Relaxed structures: HfSeS on Mo0.5W0.5Te2

In the stack, the two sheets are strained by up to about 3% to share a cell.

The stack (Hf25Mo14S25Se25Te56W14), relaxed in r2SCAN+rVV10:
159
Lattice="18.5976 0 0 9.2989 16.1061 0 0 0 24.191" pbc="T T F"
Te 5.316 0.767 6.989
Te 14.61 0.767 6.991
Te 8.632 1.918 6.991
Te 17.935 1.917 6.989
Te 2.654 3.068 6.991
Te 11.958 3.068 6.988
Te 5.98 4.218 6.989
Te 15.274 4.219 6.991
Te 9.296 5.369 6.99
Te 18.6 5.368 6.989
Te 12.622 6.519 6.989
Te 21.916 6.52 6.991
Te 6.644 7.669 6.989
Te 15.938 7.67 6.991
Te 9.961 8.82 6.991
Te 19.264 8.82 6.988
Te 13.286 9.97 6.989
Te 22.58 9.971 6.991
Te 7.308 11.12 6.989
Te 16.602 11.121 6.991
Te 10.625 12.272 6.991
Te 19.928 12.271 6.988
Te 13.95 13.421 6.989
Te 23.245 13.422 6.991
Te 17.267 14.573 6.991
Te 26.57 14.572 6.988
Te 11.289 15.723 6.99
Te 20.593 15.722 6.989
Mo 18.593 0.001 8.796
W 3.326 1.152 8.797
Mo 12.616 1.151 8.798
Mo 6.639 2.301 8.798
W 15.943 2.3 8.798
W 9.968 3.45 8.796
Mo 19.258 3.451 8.798
W 3.989 4.601 8.798
Mo 13.281 4.604 8.798
Mo 7.301 5.752 8.797
W 16.61 5.751 8.798
W 10.631 6.903 8.797
Mo 19.923 6.902 8.797
W 4.653 8.053 8.798
Mo 13.945 8.054 8.798
Mo 7.966 9.203 8.798
W 17.273 9.202 8.796
W 11.296 10.352 8.798
Mo 20.587 10.356 8.796
Mo 14.607 11.505 8.798
W 23.916 11.505 8.798
Mo 8.632 12.654 8.797
W 17.935 12.654 8.797
W 11.961 13.805 8.797
Mo 21.251 13.806 8.798
Mo 15.273 14.957 8.798
W 24.579 14.955 8.798
W 18.602 16.104 8.798
Te 5.317 0.767 10.611
Te 14.61 0.767 10.608
Te 8.636 1.915 10.603
Te 17.931 1.916 10.606
Te 2.652 3.069 10.607
Te 11.96 3.071 10.604
Te 5.98 4.215 10.608
Te 15.274 4.22 10.61
Te 9.294 5.368 10.597
Te 18.601 5.367 10.61
Te 12.621 6.521 10.608
Te 21.918 6.521 10.607
Te 6.642 7.669 10.611
Te 15.941 7.667 10.606
Te 9.958 8.82 10.607
Te 19.266 8.82 10.599
Te 13.286 9.97 10.611
Te 22.581 9.975 10.606
Te 7.31 11.119 10.612
Te 16.601 11.119 10.603
Te 10.628 12.273 10.603
Te 19.924 12.272 10.604
Te 13.951 13.424 10.611
Te 23.245 13.421 10.608
Te 17.265 14.572 10.609
Te 26.571 14.568 10.602
Te 11.289 15.726 10.598
Te 20.593 15.723 10.61
S 4.032 2.318 14.208
S 7.744 2.32 14.212
S 11.467 2.316 14.213
S 15.189 2.317 14.207
S 18.91 2.32 14.21
S 5.889 5.54 14.209
S 9.611 5.539 14.217
S 13.331 5.535 14.209
S 17.045 5.538 14.206
S 20.766 5.538 14.208
S 7.751 8.762 14.206
S 11.47 8.761 14.208
S 15.187 8.762 14.209
S 18.906 8.761 14.218
S 22.627 8.758 14.208
S 9.605 11.98 14.211
S 13.327 11.98 14.207
S 17.051 11.984 14.211
S 20.771 11.981 14.214
S 24.485 11.98 14.206
S 11.469 15.198 14.216
S 15.189 15.202 14.205
S 18.907 15.202 14.206
S 22.627 15.203 14.207
S 26.346 15.207 14.215
Hf 0.31 0.17 15.584
Hf 4.03 0.17 15.584
Hf 7.749 0.17 15.584
Hf 11.469 0.17 15.584
Hf 15.188 0.17 15.584
Hf 2.169 3.391 15.584
Hf 5.89 3.39 15.584
Hf 9.609 3.391 15.584
Hf 13.329 3.392 15.584
Hf 17.047 3.391 15.584
Hf 4.03 6.613 15.584
Hf 7.749 6.612 15.584
Hf 11.468 6.612 15.584
Hf 15.189 6.612 15.584
Hf 18.908 6.613 15.584
Hf 5.889 9.834 15.584
Hf 9.608 9.834 15.584
Hf 13.328 9.834 15.584
Hf 17.048 9.833 15.584
Hf 20.767 9.834 15.584
Hf 7.749 13.054 15.584
Hf 11.469 13.055 15.584
Hf 15.189 13.055 15.584
Hf 18.907 13.055 15.584
Hf 22.627 13.054 15.584
Se 2.171 1.244 17.179
Se 5.889 1.243 17.179
Se 9.609 1.243 17.179
Se 13.329 1.244 17.179
Se 17.048 1.245 17.179
Se 4.03 4.465 17.179
Se 7.748 4.465 17.179
Se 11.47 4.464 17.179
Se 15.189 4.464 17.18
Se 18.906 4.464 17.179
Se 5.89 7.686 17.179
Se 9.608 7.688 17.179
Se 13.328 7.685 17.179
Se 17.047 7.685 17.179
Se 20.769 7.688 17.179
Se 7.749 10.907 17.179
Se 11.469 10.907 17.179
Se 15.188 10.908 17.179
Se 18.908 10.908 17.179
Se 22.628 10.907 17.179
Se 9.609 14.128 17.179
Se 13.328 14.129 17.179
Se 17.049 14.13 17.179
Se 20.767 14.129 17.179
Se 24.486 14.128 17.179
